Relaxed point defects in AsSb3S4Br3Cl (P1)

Each is one defect in a periodic cell, named by the atoms that it adds and removes. Nearby atoms may have rearranged, and its site needn't be the most stable one. Unless it was free, the lattice is the bulk crystal's, which may come from another functional.

Sb in place of one Cl atom (As4Br12Cl3S16Sb13, charge +5, atomic moments summing to 0.7 μB), loosely relaxed in r2SCAN+rVV10:
48
Lattice="-8.1009 -7.921 -0.0059 -8.4396 7.9275 -0.0062 0.1959 -7.8732 -9.6376" pbc="T T T"
S -9.337 -11.997 -9.165
S -1.098 -7.863 -9.172
S -9.169 -4.07 -9.003
As -7.089 -12.028 -8.653
As -15.455 -7.455 -8.472
S -9.23 -7.869 -8.381
As -7.069 -3.073 -8.441
Br -12.245 -9.882 -8.058
As -7.069 -8.769 -8.105
Br -12.255 -6.102 -8.098
Br -3.977 -10.07 -8.041
Br -4.099 -6.016 -7.979
Sb -7.853 -5.85 -7.808
Cl -8.045 -1.9 -6.784
Cl -8.262 1.835 -6.807
Cl -7.879 -10.243 -6.585
Sb -11.313 -3.963 -6.261
Sb -11.386 -7.993 -6.22
Sb -2.974 -7.947 -6.225
Sb -3.074 -4.068 -6.207
S -5.29 -8.036 -5.3
S -13.613 -4.139 -5.348
S -5.384 -4.021 -5.276
S -5.558 -0.079 -5.267
S -10.771 -6.086 -4.524
S -2.552 -5.99 -4.467
S -10.928 -2.037 -4.468
S -2.644 -1.983 -4.497
Sb -13.11 -6.039 -3.68
Sb -13.253 -2.027 -3.617
Sb -4.833 -6.021 -3.497
Sb -4.933 -2.109 -3.528
Br -8.025 -8.037 -3.161
Br -8.184 -3.848 -3.112
Br -8.148 -0.11 -3.138
Br -8.102 3.703 -3.1
Br -12.187 -0.073 -1.764
Br -3.787 -4.053 -1.735
Br -11.947 -3.987 -1.667
Br -3.757 -0.143 -1.63
Sb -9.04 1.862 -1.528
Sb -9.487 -2.297 -1.45
Sb -0.986 -1.765 -1.403
Sb -9.45 -6.018 -1.297
S -6.911 -5.899 -0.557
S -7.049 6.17 -0.536
S -7.032 -2.174 -0.366
S -6.899 1.537 -0.284

Sb in place of one Cl atom (As4Br12Cl3S16Sb13, charge -1, atomic moments summing to 0.5 μB), loosely relaxed in r2SCAN+rVV10:
48
Lattice="-8.1009 -7.921 -0.0059 -8.4396 7.9275 -0.0062 0.1959 -7.8732 -9.6376" pbc="T T T"
S -9.329 -11.966 -9.253
S -9.197 -7.96 -9.181
S -1.099 -7.959 -9.238
S -9.383 -4.001 -9.177
As -15.426 -7.796 -8.706
As -7.211 -11.72 -8.441
As -7.054 -7.566 -8.441
As -7.364 -3.979 -8.093
Br -12.167 -9.966 -8.026
Br -3.932 -10.027 -8.011
Br -12.32 -6.081 -8.045
Br -3.997 -6.077 -8.036
Cl -8.067 -10.145 -6.786
Cl -8.622 1.892 -6.692
Cl -8.234 -2.311 -6.64
Sb -8.15 -6.009 -6.52
Sb -11.201 -7.921 -6.232
Sb -2.803 -7.874 -6.221
Sb -2.895 -3.984 -6.212
Sb -11.287 -3.95 -6.214
S -5.18 -8.006 -5.368
S -5.269 -4.1 -5.376
S -13.63 -4.049 -5.348
S -5.44 -0.121 -5.347
S -2.647 -2.055 -4.452
S -10.92 -2.05 -4.45
S -10.909 -5.993 -4.432
S -2.54 -5.983 -4.44
Sb -4.885 -6.05 -3.597
Sb -13.255 -2.052 -3.6
Sb -4.982 -2.089 -3.604
Sb -5.144 1.885 -3.608
Br -8.011 -7.96 -3.324
Br -8.019 -4.153 -3.258
Br -8.009 -0.137 -3.116
Br -8.058 3.875 -3.088
Br -12.132 -0.066 -1.754
Br -3.827 -4.075 -1.736
Br -12.195 -4.027 -1.73
Br -4.001 -0.129 -1.728
Sb -9.108 -6.015 -1.458
Sb -9.144 -2.064 -1.282
Sb -9.183 1.935 -1.297
Sb -9.281 5.916 -1.297
S -6.82 -6.052 -0.498
S -7.01 6.199 -0.477
S -6.859 -2.333 -0.447
S -6.881 1.975 -0.38

As in place of one S atom (As5Br12Cl4S15Sb12, charge +1), loosely relaxed in r2SCAN+rVV10:
48
Lattice="-8.1009 -7.921 -0.0059 -8.4396 7.9275 -0.0062 0.1959 -7.8732 -9.6376" pbc="T T T"
S -9.321 -11.987 -9.164
S -1.088 -7.9 -9.216
S -9.413 -8.101 -9.075
S -9.358 -3.798 -9.13
As -15.49 -7.502 -8.484
As -7.193 -3.402 -8.467
As -7.251 -7.912 -8.358
As -7.195 -11.661 -8.3
Br -4.289 -6.03 -8.175
Br -4.026 -10.068 -8.089
Br -12.3 -10.001 -8.052
Br -12.216 -6.068 -8.114
Cl -8.085 -6.114 -6.964
Cl -7.968 -2.17 -6.731
Cl -8.343 1.734 -6.739
Cl -8.108 -10.409 -6.566
Sb -11.167 -7.988 -6.282
Sb -3.032 -7.961 -6.308
Sb -3.06 -4.062 -6.26
Sb -11.251 -4.002 -6.302
S -5.33 -8.061 -5.38
S -13.564 -4.124 -5.405
S -5.379 -4.112 -5.362
S -5.391 -0.097 -5.366
S -10.715 -6.002 -4.555
S -10.887 -1.973 -4.564
S -2.578 -6.058 -4.519
S -2.627 -2.146 -4.526
Sb -13.034 -6.047 -3.712
Sb -4.908 -6.078 -3.647
Sb -4.934 -2.154 -3.627
Sb -13.202 -2.076 -3.631
Br -7.918 -8.033 -3.228
Br -7.937 -4.081 -3.142
Br -8.196 3.754 -3.054
Br -7.7 0.05 -2.631
Br -3.863 -4.065 -1.775
Br -12.044 -3.989 -1.779
Br -3.826 -0.165 -1.784
Br -12.199 -0.133 -1.801
Sb -9.078 -5.922 -1.429
Sb -0.925 -1.865 -1.362
Sb -9.313 -2.078 -1.127
Sb -9.342 2.169 -1.124
As -6.773 1.414 -0.687
S -7.03 6.02 -0.462
S -6.794 -5.995 -0.434
S -6.961 -2.156 -0.248

As in place of one S atom (As5Br12Cl4S15Sb12, charge +3), loosely relaxed in r2SCAN+rVV10:
48
Lattice="-8.1009 -7.921 -0.0059 -8.4396 7.9275 -0.0062 0.1959 -7.8732 -9.6376" pbc="T T T"
S -9.466 -8.08 -9.261
S -9.257 -11.866 -9.2
S -1.048 -7.744 -9.105
As -8.561 -4.894 -8.856
As -7.276 -7.963 -8.73
As -7.12 -11.49 -8.412
As -15.408 -7.341 -8.414
Br -4 -9.982 -8.088
As -6.869 -3.242 -8.139
Br -12.038 -10.019 -8.002
Br -12.338 -6.169 -8.023
Br -4.093 -6.068 -7.996
Cl -8.375 -5.842 -6.841
Cl -8.326 -2.186 -6.774
Cl -8.202 2.003 -6.789
Cl -7.98 -10.196 -6.729
Sb -3.084 -8.075 -6.356
Sb -11.161 -7.973 -6.216
Sb -2.964 -3.992 -6.195
Sb -11.318 -4.082 -6.148
S -5.343 -8.046 -5.303
S -13.658 -4.159 -5.334
S -5.285 -4.119 -5.287
S -5.377 -0.194 -5.289
S -10.986 -2.115 -4.487
S -2.567 -6.093 -4.405
S -10.844 -5.982 -4.416
S -2.572 -2.099 -4.439
Sb -4.908 -6.068 -3.565
Sb -13.294 -2.158 -3.597
Sb -5.076 1.837 -3.571
Sb -4.866 -2.138 -3.537
Br -8.217 -0.105 -3.332
Br -8.257 3.742 -3.165
Br -7.99 -8.225 -3.062
Br -7.936 -4.039 -3.136
Sb -9.656 1.761 -2.11
Br -3.706 -4.161 -1.652
Br -12.182 -4.066 -1.663
Br -12.201 -0.181 -1.714
Br -3.834 -0.126 -1.693
Sb -9.096 -5.825 -1.351
Sb -9.422 -2.049 -1.339
Sb -0.938 -1.727 -1.137
S -6.762 -5.918 -0.454
S -6.974 -1.9 -0.497
S -7.191 1.828 -0.433
S -7.035 5.941 -0.324

As in place of one S atom (As5Br12Cl4S15Sb12, charge +5), loosely relaxed in r2SCAN+rVV10:
48
Lattice="-8.1009 -7.921 -0.0059 -8.4396 7.9275 -0.0062 0.1959 -7.8732 -9.6376" pbc="T T T"
S -9.286 -11.819 -9.193
S -0.984 -7.768 -9.129
S -9.339 -8.103 -8.815
As -9.074 -5.835 -8.818
As -7.029 -8.078 -8.534
As -15.312 -7.345 -8.537
As -6.396 -3.189 -8.519
As -7.144 -11.615 -8.374
Br -3.925 -10.039 -8.101
Br -12.322 -9.914 -8.074
Br -12.318 -6.12 -7.964
Br -4.009 -6.105 -8.043
Cl -7.908 -2.333 -7.14
Cl -8.104 1.995 -6.86
Cl -7.95 -10.301 -6.663
Cl -8.425 -5.83 -6.625
Sb -3.067 -8.129 -6.468
Sb -3 -3.93 -6.169
Sb -11.211 -7.862 -6.005
Sb -11.275 -4.078 -6.05
S -5.334 -8.044 -5.384
S -5.345 -4.075 -5.355
S -13.639 -4.135 -5.273
S -5.459 -0.14 -5.196
S -2.613 -6.025 -4.512
S -10.955 -2.081 -4.453
S -2.644 -2.092 -4.38
S -10.887 -5.987 -4.284
Sb -5.007 -6.097 -3.701
Sb -13.273 -2.12 -3.605
Sb -4.963 -2.091 -3.52
Sb -5.16 1.885 -3.453
Br -8.256 -0.013 -3.234
Br -8.263 3.784 -3.194
Br -8.069 -8.172 -3.131
Br -8.079 -3.837 -3.128
Sb -9.935 1.979 -2.291
Br -12.128 -0.017 -1.773
Br -3.672 -4.187 -1.665
Br -3.859 -0.158 -1.666
Br -12.204 -4.019 -1.633
Sb -9.265 -2.037 -1.482
Sb -9.201 -5.843 -1.253
Sb -0.899 -1.735 -1.214
S -15.004 -1.827 -0.594
S -6.794 -5.858 -0.545
S -6.926 -1.916 -0.425
S -7.245 1.752 -0.148

As in place of one S atom (As5Br12Cl4S15Sb12, charge +7), relaxed in r2SCAN+rVV10:
48
Lattice="-8.1009 -7.921 -0.0059 -8.4396 7.9275 -0.0062 0.1959 -7.8732 -9.6376" pbc="T T T"
S -9.249 -8.08 -9.274
S -9.399 -3.86 -9.289
S -9.401 -11.959 -9.242
S -1.176 -7.788 -9.209
As -7.195 -12.031 -8.607
As -7.376 -3.299 -8.583
As -7.255 -8.596 -8.461
As -6.646 -5.864 -8.531
As -15.606 -7.479 -8.425
Br -12.32 -6.179 -8.152
Br -4.32 -5.989 -8.138
Br -12.268 -10.11 -7.995
Br -4.084 -10.018 -7.966
Cl -8.331 1.887 -6.797
Cl -7.88 -9.797 -6.69
Cl -7.969 -2.249 -6.736
Cl -7.704 -5.944 -6.629
Sb -11.182 -8.041 -6.454
Sb -11.368 -4.221 -6.286
Sb -11.346 -0.394 -6.199
Sb -2.891 -3.904 -6.114
S -5.395 -0.125 -5.362
S -5.214 -8.04 -5.297
S -13.68 -4.371 -5.282
S -5.24 -4.121 -5.318
S -10.695 -6.084 -4.583
S -10.934 -2.214 -4.487
S -2.601 -2.005 -4.486
S -2.474 -6.079 -4.381
Sb -12.992 -6.191 -3.709
Sb -4.958 -2.122 -3.687
Sb -4.871 -6.109 -3.621
Sb -13.268 -2.088 -3.54
Br -8.381 4.106 -3.311
Br -7.922 -4.1 -3.194
Br -7.844 -7.904 -3.133
Br -7.195 0.891 -2.565
Sb -9.813 2.351 -2.065
Br -12.488 -4.36 -1.78
Br -3.906 0.016 -1.831
Br -12.202 -0.316 -1.715
Sb -9.147 -5.991 -1.639
Br -3.637 -4.096 -1.636
Sb -1.027 -1.84 -1.259
Sb -9.377 -2.149 -1.247
S -6.85 -5.894 -0.451
S -6.92 -2.272 -0.461
S -7.059 6.09 -0.486

As in place of one S atom (As5Br12Cl4S15Sb12, charge -1), loosely relaxed in r2SCAN+rVV10:
48
Lattice="-8.1009 -7.921 -0.0059 -8.4396 7.9275 -0.0062 0.1959 -7.8732 -9.6376" pbc="T T T"
S -1.138 -7.944 -9.259
S -9.238 -11.918 -9.208
S -9.285 -7.896 -9.191
S -9.421 -3.982 -9.206
As -7.202 -3.777 -8.648
As -7.132 -11.546 -8.395
As -7.502 0.232 -8.361
As -7.179 -7.475 -8.347
Br -12.185 -10.057 -8.068
Br -3.912 -10.071 -8.02
Br -12.247 -6.054 -8.05
Br -4.02 -6.08 -8.038
Cl -8.063 -10.247 -6.683
Cl -8.12 -6.137 -6.682
Cl -8.625 -1.846 -6.67
Cl -8.384 1.722 -6.726
Sb -11.165 -7.983 -6.249
Sb -2.984 -4.061 -6.24
Sb -11.183 -3.993 -6.23
Sb -11.236 -0.141 -6.212
S -5.214 -8.1 -5.382
S -13.547 -4.114 -5.396
S -5.325 -4.136 -5.387
S -5.403 -0.134 -5.398
S -10.771 -6.065 -4.481
S -2.545 -6.067 -4.46
S -2.653 -2.095 -4.484
S -10.917 -2.06 -4.436
Sb -13.113 -6.078 -3.653
Sb -4.888 -6.134 -3.655
Sb -13.277 -2.116 -3.65
Sb -4.988 -2.155 -3.646
Br -7.903 -8.095 -3.179
Br -8.215 3.869 -3.235
Br -7.926 -4.06 -3.149
Br -7.968 -0.135 -3.092
Br -12.044 -4.069 -1.794
Br -3.914 -4.06 -1.762
Br -12.25 -0.153 -1.756
Br -3.956 -0.141 -1.763
Sb -0.908 -2.034 -1.373
Sb -9.039 -5.962 -1.321
Sb -9.116 -1.953 -1.293
Sb -9.329 2.007 -1.33
As -6.833 2.096 -0.458
S -7.044 5.851 -0.462
S -6.79 -6.128 -0.339
S -6.842 -2.08 -0.324

As in place of one S atom (As5Br12Cl4S15Sb12, charge +2, atomic moments summing to 0.7 μB), loosely relaxed in r2SCAN+rVV10:
48
Lattice="-8.1009 -7.921 -0.0059 -8.4396 7.9275 -0.0062 0.1959 -7.8732 -9.6376" pbc="T T T"
S -1.079 -7.878 -9.199
S -9.318 -11.966 -9.141
S -9.347 -3.831 -9.113
S -9.426 -8.125 -9.012
As -15.478 -7.483 -8.462
As -7.186 -3.38 -8.451
As -7.28 -7.898 -8.376
As -7.185 -11.657 -8.277
Br -4.317 -6.029 -8.189
Br -4.023 -10.129 -8.074
Br -12.332 -9.978 -8.06
Br -12.217 -6.084 -8.114
Cl -8.048 -6.186 -6.906
Cl -8.019 -2.153 -6.74
Cl -8.342 1.754 -6.727
Cl -8.068 -10.358 -6.561
Sb -11.19 -8.004 -6.302
Sb -3.037 -7.974 -6.312
Sb -3.098 -4.074 -6.297
Sb -11.255 -4.003 -6.307
S -5.338 -8.062 -5.393
S -13.558 -4.162 -5.368
S -5.397 -4.102 -5.354
S -5.393 -0.086 -5.352
S -10.672 -6.068 -4.57
S -2.622 -2.127 -4.566
S -10.883 -1.973 -4.58
S -2.606 -6.048 -4.546
Sb -12.975 -6.055 -3.708
Sb -4.932 -6.089 -3.647
Sb -4.915 -2.156 -3.612
Sb -13.19 -2.048 -3.614
Br -7.911 -8.024 -3.182
Br -7.979 -4.041 -3.133
Br -8.213 3.755 -3.084
Br -7.723 0.034 -2.688
Br -3.851 -4.069 -1.797
Br -12.019 -3.967 -1.788
Br -3.781 -0.205 -1.791
Br -12.198 -0.127 -1.811
Sb -9.076 -5.929 -1.422
Sb -0.924 -1.841 -1.327
Sb -9.35 2.232 -1.186
Sb -9.289 -2.119 -1.109
As -6.805 1.381 -0.785
S -7.021 6.027 -0.451
S -6.796 -5.962 -0.417
S -6.941 -2.144 -0.239

As in place of one Br atom (As5Br11Cl4S16Sb12, charge +2), loosely relaxed in r2SCAN+rVV10:
48
Lattice="-8.1009 -7.921 -0.0059 -8.4396 7.9275 -0.0062 0.1959 -7.8732 -9.6376" pbc="T T T"
S -9.246 -11.862 -9.235
S -9.417 -8.071 -9.162
S -1.046 -7.82 -9.178
S -9.561 -3.918 -9.032
As -7.021 -11.727 -8.753
As -15.421 -7.418 -8.525
As -7.386 -3.716 -8.356
Br -12.393 -10.085 -8.067
As -7.443 -8.069 -8.096
Br -12.385 -6.076 -8.07
Br -3.986 -10.034 -8.017
Br -4.115 -6.099 -8.048
Cl -8.071 -2.096 -6.862
Cl -8.072 1.685 -6.795
Cl -7.982 -9.739 -6.659
Cl -8.144 -6.339 -6.721
Sb -11.215 -8.06 -6.275
Sb -2.896 -7.981 -6.261
Sb -11.325 -4.063 -6.27
Sb -3.086 -4.06 -6.328
S -5.376 -4.129 -5.363
S -5.429 -0.173 -5.35
S -5.207 -8.067 -5.334
S -13.623 -4.134 -5.318
S -10.789 -6.111 -4.528
S -2.518 -6.003 -4.507
S -10.847 -2.072 -4.532
S -2.652 -2.104 -4.512
Sb -13.09 -6.118 -3.661
Sb -4.837 -6.059 -3.614
Sb -13.136 -2.071 -3.634
Sb -4.975 -2.138 -3.631
Br -8.025 -4.137 -3.259
Br -8.07 -0.064 -3.159
Br -7.921 -8.119 -3.023
As -7.322 3.811 -2.126
Br -11.955 -4.117 -1.762
Br -3.842 -4.089 -1.705
Br -3.863 -0.186 -1.7
Br -12.213 -0.116 -1.726
Sb -9.242 -5.756 -1.467
Sb -9.198 -1.845 -1.422
Sb -1.187 -1.804 -1.222
Sb -9.441 2.259 -1.236
S -7.021 2.174 -0.616
S -7.156 5.583 -0.6
S -6.831 -5.802 -0.499
S -6.867 -2.118 -0.516

As in place of one Br atom (As5Br11Cl4S16Sb12, charge +4), relaxed in r2SCAN+rVV10:
48
Lattice="-8.1009 -7.921 -0.0059 -8.4396 7.9275 -0.0062 0.1959 -7.8732 -9.6376" pbc="T T T"
S -0.992 -7.986 -9.268
S -9.503 -4.008 -9.329
S -9.081 -11.939 -9.214
S -9.357 -7.88 -9.244
As -15.323 -8.005 -8.845
As -7.226 -7.483 -8.495
As -7.023 -11.341 -8.443
As -7.439 -3.736 -8.416
Br -3.94 -6.077 -8.055
Br -12.169 -10.022 -8.047
Br -3.841 -9.995 -8.012
Cl -7.9 -10.11 -6.764
As -14.054 -6.035 -6.801
Cl -8.117 -6.022 -6.811
Cl -8.307 -2.332 -6.766
Sb -2.841 -7.985 -6.319
Sb -2.967 -4.034 -6.332
Cl -8.088 1.899 -6.335
Sb -11.082 -8.014 -6.107
Sb -11.099 -4 -6.148
S -13.531 -4.25 -5.456
S -5.421 0.074 -5.477
S -5.193 -8.072 -5.418
S -5.323 -4.116 -5.423
S -2.568 -6.001 -4.491
S -10.916 -2.17 -4.484
S -2.73 -1.975 -4.493
S -10.705 -6.027 -4.357
Sb -4.938 -6.086 -3.787
Sb -5.084 -2.342 -3.528
Sb -13.258 -1.925 -3.539
Br -7.84 -8.177 -3.283
Sb -4.857 1.857 -3.252
Br -8.058 -0.146 -3.201
Br -8.132 3.9 -3.188
Br -7.79 -4.061 -3.137
Br -3.978 -3.912 -1.77
Br -12.212 -0.275 -1.809
Br -12.109 -4.077 -1.672
Br -3.932 -0.104 -1.679
Sb -0.964 -2.022 -1.492
Sb -9.216 1.977 -1.477
Sb -8.888 -5.953 -1.351
Sb -9.12 -1.922 -1.334
S -6.581 -6.297 -0.524
S -6.946 1.958 -0.47
S -7.077 5.833 -0.487
S -6.818 -1.891 -0.398

As in place of one Br atom (As5Br11Cl4S16Sb12, charge -2), loosely relaxed in r2SCAN+rVV10:
48
Lattice="-8.1009 -7.921 -0.0059 -8.4396 7.9275 -0.0062 0.1959 -7.8732 -9.6376" pbc="T T T"
S -9.388 -7.967 -9.248
S -9.452 -3.98 -9.166
S -9.246 -11.913 -9.147
S -1.018 -7.933 -9.126
As -7.29 -7.57 -8.458
As -7.118 -11.44 -8.433
As -7.314 -3.563 -8.402
As -14.628 -7.075 -8.246
As -12.33 -6.112 -8.214
Br -4.029 -10.046 -8.078
Br -12.227 -10.103 -8.049
Br -4.106 -6.141 -8.049
Cl -8.069 -10.102 -6.715
Cl -8.211 -6.195 -6.726
Cl -8.182 -2.192 -6.746
Cl -7.955 1.841 -6.716
Sb -11.247 -7.86 -6.478
Sb -11.431 -4.247 -6.435
Sb -2.977 -4.052 -6.16
Sb -11.388 -0.147 -6.2
S -5.335 -4.175 -5.373
S -13.657 -4.107 -5.355
S -5.397 -0.224 -5.365
S -5.288 -8.104 -5.342
S -10.843 -6.048 -4.536
S -2.581 -6.115 -4.427
S -2.633 -2.245 -4.422
S -10.948 -2.04 -4.448
Sb -5.053 1.779 -3.663
Sb -4.91 -6.141 -3.578
Sb -13.231 -2.17 -3.615
Sb -4.945 -2.212 -3.638
Br -8.002 -3.998 -3.174
Br -8.097 -0.174 -3.175
Br -8.128 3.695 -3.185
Br -7.859 -8.06 -3.092
Br -12.107 -4.143 -1.752
Br -3.943 -0.138 -1.81
Br -3.845 -4.15 -1.707
Br -12.295 -0.107 -1.68
Sb -9.185 -2.069 -1.448
Sb -9.297 2.03 -1.341
Sb -0.934 -1.854 -1.187
Sb -9.095 -6.103 -1.087
S -6.7 -5.78 -0.399
S -6.913 -2.008 -0.421
S -7.003 1.856 -0.411
S -7.041 5.774 -0.398

As in place of one Br atom (As5Br11Cl4S16Sb12, charge -4), loosely relaxed in r2SCAN+rVV10:
48
Lattice="-8.1009 -7.921 -0.0059 -8.4396 7.9275 -0.0062 0.1959 -7.8732 -9.6376" pbc="T T T"
S -9.374 -8.052 -9.217
S -9.478 -3.972 -9.156
S -9.051 -12.144 -9.071
S -0.986 -7.925 -9.131
As -7.175 -7.91 -8.677
As -6.827 -12.102 -8.47
As -12.199 -6.022 -8.322
As -7.37 -3.645 -8.337
Br -12.099 -10.131 -8.055
Br -3.983 -9.977 -8.06
As -14.628 -6.611 -8.123
Br -4.021 -6.061 -8.041
Cl -8.016 -10.373 -6.704
Cl -8.534 -6.092 -6.667
Cl -8.201 -2.214 -6.695
Sb -11.406 -4.135 -6.498
Sb -11.155 -7.726 -6.446
Cl -8.852 1.515 -6.163
Sb -2.848 -3.978 -6.149
Sb -11.205 0.052 -6.132
S -5.286 -8.02 -5.388
S -13.665 -4.108 -5.421
S -5.29 -4.093 -5.437
S -5.399 -0.107 -5.442
S -10.892 -5.977 -4.532
S -2.586 -2.149 -4.425
S -10.933 -1.965 -4.422
S -2.729 -6.033 -4.311
Sb -13.22 -6.058 -3.721
Sb -5.112 -6.063 -3.742
Sb -4.906 -2.119 -3.668
Sb -13.226 -2.034 -3.657
Br -7.912 -3.903 -3.177
Br -8.305 -0.087 -3.198
Br -7.82 -8.145 -3.099
Br -8.178 3.691 -3.134
Br -12.106 -4.119 -1.775
Br -3.915 -0.112 -1.84
Br -3.921 -3.991 -1.717
Br -12.395 -0.121 -1.672
Sb -9.115 -2.107 -1.344
Sb -9.274 1.938 -1.343
Sb -9.348 6.016 -1.157
Sb -9.107 -6.162 -1.135
S -6.596 -5.832 -0.623
S -6.841 -1.747 -0.537
S -7.003 1.816 -0.41
S -7.035 5.725 -0.307

As in place of one Br atom (As5Br11Cl4S16Sb12, charge +3, atomic moments summing to 0.5 μB), loosely relaxed in r2SCAN+rVV10:
48
Lattice="-8.1009 -7.921 -0.0059 -8.4396 7.9275 -0.0062 0.1959 -7.8732 -9.6376" pbc="T T T"
S -0.998 -7.994 -9.259
S -9.484 -4.003 -9.311
S -9.096 -11.938 -9.209
S -9.363 -7.888 -9.232
As -15.331 -7.981 -8.82
As -7.229 -7.508 -8.492
As -7.037 -11.364 -8.422
As -7.417 -3.706 -8.408
Br -3.964 -6.087 -8.067
Br -12.187 -9.974 -8.049
Br -3.869 -10.032 -8.01
As -13.96 -6.085 -6.814
Cl -8.13 -6.028 -6.786
Cl -8.257 -2.307 -6.772
Cl -7.918 -10.127 -6.748
Cl -8.161 1.884 -6.418
Sb -2.829 -7.988 -6.339
Sb -2.943 -3.982 -6.333
Sb -11.157 -7.796 -6.197
Sb -11.172 -4.136 -6.17
S -5.189 -8.068 -5.431
S -13.567 -4.285 -5.432
S -5.31 -4.112 -5.436
S -5.438 0.07 -5.413
S -2.554 -6.002 -4.516
S -10.906 -2.156 -4.534
S -2.699 -2 -4.541
S -10.719 -6.007 -4.325
Sb -4.915 -6.08 -3.804
Sb -4.966 -2.342 -3.561
Sb -13.193 -1.915 -3.573
Br -7.862 -8.16 -3.267
Br -8.067 -0.147 -3.183
Sb -4.889 1.855 -3.229
Br -8.118 3.889 -3.165
Br -7.815 -4.063 -3.115
Br -12.204 -0.244 -1.806
Br -12.102 -4.075 -1.662
Br -3.957 -3.97 -1.745
Br -3.901 -0.099 -1.68
Sb -0.964 -2.027 -1.487
Sb -9.226 1.969 -1.457
Sb -8.902 -5.954 -1.345
Sb -9.124 -1.939 -1.332
S -6.595 -6.283 -0.52
S -6.95 1.932 -0.461
S -7.074 5.85 -0.475
S -6.827 -1.901 -0.376

As in place of one Br atom (As5Br11Cl4S16Sb12, charge -1, atomic moments summing to 0.5 μB), loosely relaxed in r2SCAN+rVV10:
48
Lattice="-8.1009 -7.921 -0.0059 -8.4396 7.9275 -0.0062 0.1959 -7.8732 -9.6376" pbc="T T T"
S -9.253 -11.877 -9.196
S -9.349 -7.892 -9.209
S -1.027 -7.888 -9.195
S -9.409 -3.938 -9.2
As -15.368 -7.439 -8.457
As -7.118 -11.441 -8.446
As -7.222 -7.481 -8.428
As -7.279 -3.518 -8.424
Br -3.997 -10.067 -8.061
Br -12.224 -10.107 -8.04
As -12.536 -6.158 -7.979
Br -4.097 -6.133 -8.009
Cl -8.154 -2.156 -6.764
Cl -8.222 1.772 -6.754
Cl -8.022 -10.141 -6.743
Cl -8.134 -6.135 -6.73
Sb -11.359 -4.248 -6.458
Sb -11.224 -7.913 -6.448
Sb -11.345 -0.162 -6.165
Sb -2.984 -4.08 -6.14
S -13.61 -4.156 -5.374
S -5.248 -8.114 -5.325
S -5.331 -4.172 -5.323
S -5.375 -0.219 -5.349
S -10.8 -6.072 -4.54
S -2.552 -6.114 -4.408
S -2.591 -2.264 -4.388
S -10.891 -2.037 -4.431
Sb -13.18 -2.184 -3.652
Sb -4.895 -2.204 -3.63
Sb -4.992 1.774 -3.639
Sb -4.871 -6.154 -3.529
Br -7.89 -8.067 -3.174
Br -8.008 -4.038 -3.153
Br -8.053 -0.13 -3.15
Br -8.112 3.806 -3.151
Br -12.067 -4.128 -1.738
Br -3.86 -0.149 -1.747
Br -3.862 -4.203 -1.616
Br -12.246 -0.103 -1.637
Sb -9.187 -1.952 -1.374
Sb -9.132 -5.907 -1.296
Sb -0.888 -1.899 -1.327
Sb -9.256 2.042 -1.337
S -6.791 -5.961 -0.45
S -6.891 -2.007 -0.413
S -6.952 1.916 -0.408
S -7.02 5.876 -0.417

As in place of one Br atom (As5Br11Cl4S16Sb12, charge -3, atomic moments summing to 0.5 μB), loosely relaxed in r2SCAN+rVV10:
48
Lattice="-8.1009 -7.921 -0.0059 -8.4396 7.9275 -0.0062 0.1959 -7.8732 -9.6376" pbc="T T T"
S -9.394 -8.019 -9.263
S -9.342 -11.887 -9.197
S -9.421 -4.004 -9.159
S -0.946 -7.966 -9.07
As -7.291 -7.708 -8.474
As -7.241 -11.582 -8.363
As -7.292 -3.61 -8.377
As -12.144 -6.122 -8.329
As -14.396 -6.966 -8.237
Br -4.01 -9.997 -8.089
Br -4.049 -6.103 -8.054
Br -12.228 -10.084 -8.026
Cl -8.181 -10.038 -6.686
Cl -8.267 -6.239 -6.726
Cl -8.152 -2.251 -6.699
Cl -0.257 -5.703 -6.568
Sb -11.201 -7.862 -6.492
Sb -11.418 -4.219 -6.486
Sb -2.892 -7.998 -6.208
Sb -2.848 -4.064 -6.149
S -5.265 -8.042 -5.38
S -5.288 -4.157 -5.371
S -13.669 -4.131 -5.434
S -5.391 -0.184 -5.415
S -10.859 -6.02 -4.571
S -10.952 -2.005 -4.474
S -2.61 -6.07 -4.397
S -2.599 -2.218 -4.397
Sb -13.229 -2.117 -3.652
Sb -5.083 1.801 -3.728
Sb -4.962 -6.081 -3.628
Sb -4.914 -2.183 -3.649
Br -8 -4.003 -3.181
Br -8.09 -0.135 -3.192
Br -8.096 3.694 -3.127
Br -7.806 -8.044 -3.025
Br -12.13 -4.104 -1.791
Br -3.931 -0.11 -1.817
Br -3.859 -4.098 -1.701
Br -12.317 -0.152 -1.703
Sb -9.188 -2.129 -1.445
Sb -9.261 1.956 -1.353
Sb -9.35 6.026 -1.141
Sb -9.075 -6.167 -1.045
S -6.695 -5.663 -0.355
S -6.942 -2.058 -0.365
S -6.989 1.773 -0.39
S -7.017 5.74 -0.353
